Relaxed structures from a DFT study of Al on Si's site next to C on Si's site in Si3N4 (P63/m)

They can include metastable forms, forms that only their symmetry keeps from distorting, and reference structures, such as a clean host or a free molecule. Many lattices were held, and may come from another functional. Learned potentials proposed many of the starting structures, and made any amorphous part.

A supercell with the defect (1 Al, 1 C, 48 N and 34 Si atoms, charge -1), relaxed in r2SCAN:
84
Lattice="3.8027 -6.5865 -5.8122 3.8027 6.5865 -5.8122 7.6055 0 5.8122" pbc="T T T"
N 6.229 -1.969 -9.458
N 10.016 -0.157 -9.35
N 6.599 2.176 -9.443
Si 5.397 -1.526 -7.993
Si 10.016 -1.144 -7.982
N 5.238 0.211 -7.984
Si 7.399 2.697 -7.985
Si 7.826 -2.691 -6.532
N 6.231 -1.985 -6.526
N 10.002 -0.216 -6.513
Si 5.221 1.173 -6.527
Si 9.821 1.506 -6.535
N 6.614 2.219 -6.515
N 5.194 -4.609 -5.086
Si 3.608 -3.917 -5.088
N 3.807 -2.195 -5.086
N 8.615 -2.172 -5.065
N 11.405 -2.208 -5.083
Si 5.403 -1.526 -5.059
Si 13.001 -1.525 -5.113
Si 10.025 -1.163 -5.07
N 5.248 0.206 -5.081
N 12.813 0.21 -5.09
N 9.001 1.911 -5.078
Si 7.494 2.742 -5.081
N 4.822 4.38 -5.102
N 7.874 4.43 -5.086
Al 6.331 5.468 -5.093
N 7.631 -4.408 -3.652
N 6.616 2.212 -3.651
Si 4.031 3.921 -3.659
Si 6.022 -5.067 -3.614
Si 7.808 -2.689 -3.614
N 6.216 -1.992 -3.579
N 10.01 -0.219 -3.614
Si 5.219 1.173 -3.637
Si 12.795 1.165 -3.63
Si 9.827 1.505 -3.628
N 3.822 2.192 -3.623
N 11.406 2.21 -3.638
Si 9.172 5.064 -2.252
N 5.189 -4.569 -2.161
Si 11.198 -3.922 -2.194
N 3.77 -2.176 -2.184
N 11.395 -2.2 -2.182
Si 10.009 -1.164 -2.165
Si 2.383 -1.126 -2.204
N 5.247 0.205 -2.193
N 8.988 1.971 -2.181
Si 7.394 2.669 -2.174
N 4.815 4.406 -2.173
N 7.59 4.383 -2.172
N 8.576 -2.155 -2.148
Si 5.363 -1.516 -2.107
N 2.405 -0.152 -0.828
N 10.016 4.606 -0.778
Si 8.984 -5.422 -0.734
N 7.599 -4.374 -0.733
N 10.4 -4.419 -0.732
Si 7.757 -2.642 -0.683
N 10.002 -0.203 -0.729
Si 5.187 1.083 -0.71
Si 2.223 1.522 -0.746
Si 9.837 1.525 -0.732
N 6.591 2.134 -0.717
N 3.833 2.177 -0.698
N 11.427 2.19 -0.743
Si 11.623 3.924 -0.728
N 6.163 -1.907 -0.57
N 8.634 -2.177 0.721
C 5.381 -1.536 0.727
Si 10.03 -1.154 0.718
N 5.208 0.036 0.723
N 9.001 1.986 0.716
Si 7.401 2.658 0.722
N 6.165 -1.907 2.019
Si 7.762 -2.64 2.135
N 9.989 -0.195 2.144
Si 5.18 1.083 2.156
Si 9.835 1.53 2.172
N 6.588 2.134 2.165
N 8.569 -2.146 3.592
N 5.214 0.198 3.636
N 8.997 2.017 3.613

A supercell with the defect (1 Al, 1 C, 48 N and 34 Si atoms, charge -1), relaxed in HSE06:
84
Lattice="3.8027 -6.5865 -5.8122 3.8027 6.5865 -5.8122 7.6055 0 5.8122" pbc="T T T"
N 6.228 -1.97 -9.459
N 6.598 2.175 -9.444
N 10.016 -0.156 -9.35
Si 5.395 -1.528 -7.994
Si 10.017 -1.143 -7.982
N 5.236 0.211 -7.983
Si 7.398 2.697 -7.985
Si 7.827 -2.692 -6.531
N 6.231 -1.986 -6.528
N 10.002 -0.216 -6.514
Si 5.22 1.172 -6.527
Si 9.821 1.507 -6.535
N 6.615 2.218 -6.515
N 5.193 -4.608 -5.085
Si 3.606 -3.917 -5.089
N 3.807 -2.195 -5.088
N 8.615 -2.173 -5.064
N 11.404 -2.209 -5.084
Si 5.403 -1.528 -5.059
Si 13.001 -1.526 -5.115
Si 10.025 -1.163 -5.071
N 5.246 0.205 -5.08
N 12.811 0.21 -5.089
N 9.002 1.91 -5.078
Si 7.496 2.746 -5.082
N 4.821 4.38 -5.102
N 7.882 4.431 -5.087
Al 6.338 5.466 -5.093
N 7.633 -4.409 -3.653
N 6.617 2.211 -3.652
Si 4.031 3.921 -3.659
Si 6.022 -5.066 -3.613
Si 7.809 -2.691 -3.614
N 6.216 -1.992 -3.578
N 10.009 -0.219 -3.614
Si 5.218 1.172 -3.637
Si 12.792 1.165 -3.63
Si 9.826 1.505 -3.628
N 3.822 2.192 -3.621
N 11.404 2.212 -3.638
Si 9.172 5.063 -2.256
N 5.189 -4.568 -2.16
Si 11.197 -3.922 -2.195
N 3.769 -2.176 -2.186
N 11.393 -2.2 -2.183
Si 10.009 -1.164 -2.166
Si 2.383 -1.126 -2.205
N 5.247 0.205 -2.193
N 8.988 1.972 -2.18
Si 7.392 2.669 -2.174
N 4.815 4.406 -2.172
N 7.589 4.382 -2.172
N 8.575 -2.156 -2.147
Si 5.362 -1.518 -2.105
N 2.407 -0.152 -0.829
N 10.016 4.605 -0.781
Si 8.981 -5.422 -0.733
N 7.598 -4.372 -0.733
N 10.399 -4.419 -0.733
Si 7.755 -2.641 -0.682
N 10.002 -0.203 -0.73
Si 5.187 1.081 -0.709
Si 2.224 1.523 -0.744
Si 9.837 1.527 -0.731
N 6.59 2.133 -0.718
N 3.834 2.175 -0.695
N 11.428 2.19 -0.743
Si 11.623 3.923 -0.728
N 6.161 -1.9 -0.562
N 8.635 -2.176 0.721
C 5.39 -1.529 0.726
Si 10.032 -1.153 0.717
N 5.214 0.028 0.723
N 9 1.985 0.718
Si 7.4 2.658 0.722
N 6.163 -1.903 2.01
Si 7.761 -2.639 2.134
N 9.99 -0.194 2.144
Si 5.18 1.079 2.155
Si 9.835 1.531 2.174
N 6.586 2.133 2.163
N 8.566 -2.145 3.592
N 5.213 0.198 3.637
N 8.996 2.016 3.614

A supercell with the defect (1 Al, 1 C, 48 N and 34 Si atoms, charge -1), relaxed in PBEsol:
84
Lattice="3.8027 -6.5865 -5.8122 3.8027 6.5865 -5.8122 7.6055 0 5.8122" pbc="T T T"
N 6.241 -1.979 -9.46
N 10.022 -0.144 -9.352
N 6.584 2.17 -9.443
Si 5.403 -1.543 -7.993
Si 10.027 -1.133 -7.982
N 5.234 0.197 -7.983
Si 7.381 2.698 -7.986
Si 7.843 -2.693 -6.53
N 6.24 -1.998 -6.526
N 10.009 -0.203 -6.514
Si 5.213 1.159 -6.526
Si 9.813 1.52 -6.536
N 6.6 2.217 -6.514
N 5.185 -4.597 -5.086
Si 3.59 -3.916 -5.089
N 3.805 -2.196 -5.087
N 8.627 -2.166 -5.064
N 11.405 -2.208 -5.083
Si 5.409 -1.544 -5.056
Si 13.008 -1.539 -5.115
Si 10.036 -1.149 -5.069
N 5.245 0.19 -5.08
N 12.805 0.197 -5.09
N 8.987 1.914 -5.078
Si 7.477 2.751 -5.081
N 4.846 4.382 -5.104
N 7.883 4.433 -5.085
Al 6.351 5.48 -5.094
N 7.634 -4.409 -3.656
N 6.602 2.211 -3.652
Si 4.051 3.919 -3.66
Si 6.017 -5.051 -3.615
Si 7.824 -2.692 -3.613
N 6.223 -2.006 -3.574
N 10.017 -0.206 -3.612
Si 5.211 1.159 -3.636
Si 12.781 1.152 -3.63
Si 9.818 1.519 -3.628
N 3.824 2.192 -3.62
N 11.403 2.212 -3.638
Si 9.181 5.047 -2.257
N 5.181 -4.555 -2.162
Si 11.182 -3.922 -2.195
N 3.766 -2.176 -2.185
N 11.394 -2.201 -2.182
Si 10.017 -1.152 -2.164
Si 2.389 -1.114 -2.206
N 5.248 0.191 -2.193
N 8.978 1.983 -2.18
Si 7.376 2.67 -2.173
N 4.829 4.408 -2.172
N 7.59 4.382 -2.17
N 8.585 -2.149 -2.146
Si 5.369 -1.535 -2.101
N 2.412 -0.139 -0.828
N 10.027 4.595 -0.781
Si 8.971 -5.434 -0.735
N 7.597 -4.372 -0.737
N 10.386 -4.424 -0.733
Si 7.764 -2.641 -0.682
N 10.006 -0.189 -0.728
Si 5.177 1.068 -0.707
Si 2.218 1.54 -0.744
Si 9.832 1.541 -0.732
N 6.577 2.129 -0.716
N 3.835 2.176 -0.694
N 11.429 2.19 -0.743
Si 11.642 3.922 -0.729
N 6.164 -1.912 -0.556
N 8.648 -2.176 0.72
C 5.391 -1.54 0.727
Si 10.039 -1.142 0.717
N 5.208 0.014 0.723
N 8.993 1.999 0.717
Si 7.386 2.66 0.723
N 6.168 -1.911 2.005
Si 7.77 -2.639 2.132
N 9.992 -0.181 2.143
Si 5.17 1.067 2.153
Si 9.83 1.546 2.173
N 6.574 2.128 2.164
N 8.577 -2.141 3.589
N 5.211 0.184 3.636
N 8.99 2.031 3.613

A supercell with the defect (1 Al, 1 C, 48 N and 34 Si atoms, charge -1), relaxed in RPBE:
84
Lattice="3.8027 -6.5865 -5.8122 3.8027 6.5865 -5.8122 7.6055 0 5.8122" pbc="T T T"
N 6.241 -1.974 -9.459
N 10.015 -0.147 -9.353
N 6.588 2.168 -9.443
Si 5.403 -1.54 -7.994
Si 10.024 -1.134 -7.982
N 5.239 0.199 -7.983
Si 7.384 2.697 -7.986
Si 7.839 -2.691 -6.531
N 6.24 -1.993 -6.526
N 10.005 -0.205 -6.514
Si 5.215 1.16 -6.527
Si 9.813 1.518 -6.536
N 6.603 2.215 -6.515
N 5.185 -4.602 -5.086
Si 3.593 -3.917 -5.089
N 3.806 -2.195 -5.087
N 8.623 -2.163 -5.065
N 11.405 -2.208 -5.083
Si 5.409 -1.541 -5.057
Si 13.008 -1.537 -5.114
Si 10.033 -1.151 -5.07
N 5.25 0.193 -5.08
N 12.81 0.198 -5.09
N 8.986 1.908 -5.078
Si 7.479 2.747 -5.081
N 4.842 4.386 -5.103
N 7.878 4.431 -5.085
Al 6.347 5.479 -5.094
N 7.633 -4.408 -3.654
N 6.605 2.209 -3.652
Si 4.048 3.921 -3.661
Si 6.016 -5.054 -3.615
Si 7.821 -2.69 -3.614
N 6.223 -2.001 -3.576
N 10.013 -0.208 -3.612
Si 5.213 1.161 -3.636
Si 12.785 1.153 -3.63
Si 9.819 1.516 -3.628
N 3.824 2.192 -3.621
N 11.404 2.212 -3.638
Si 9.181 5.05 -2.254
N 5.181 -4.559 -2.162
Si 11.184 -3.923 -2.195
N 3.766 -2.175 -2.185
N 11.394 -2.2 -2.183
Si 10.015 -1.153 -2.164
Si 2.386 -1.115 -2.205
N 5.251 0.193 -2.193
N 8.978 1.978 -2.18
Si 7.379 2.669 -2.173
N 4.825 4.411 -2.172
N 7.59 4.382 -2.17
N 8.582 -2.147 -2.147
Si 5.369 -1.532 -2.104
N 2.404 -0.141 -0.827
N 10.028 4.599 -0.779
Si 8.974 -5.434 -0.734
N 7.598 -4.372 -0.736
N 10.39 -4.427 -0.733
Si 7.764 -2.641 -0.683
N 10.003 -0.191 -0.728
Si 5.179 1.071 -0.708
Si 2.217 1.537 -0.744
Si 9.832 1.538 -0.732
N 6.581 2.126 -0.716
N 3.835 2.177 -0.695
N 11.429 2.19 -0.743
Si 11.639 3.923 -0.728
N 6.168 -1.909 -0.562
N 8.645 -2.174 0.72
C 5.39 -1.54 0.727
Si 10.037 -1.144 0.717
N 5.208 0.021 0.723
N 8.993 1.994 0.717
Si 7.389 2.658 0.723
N 6.171 -1.908 2.012
Si 7.77 -2.639 2.134
N 9.988 -0.183 2.144
Si 5.172 1.07 2.154
Si 9.83 1.544 2.173
N 6.578 2.125 2.164
N 8.574 -2.139 3.59
N 5.215 0.186 3.636
N 8.99 2.028 3.613
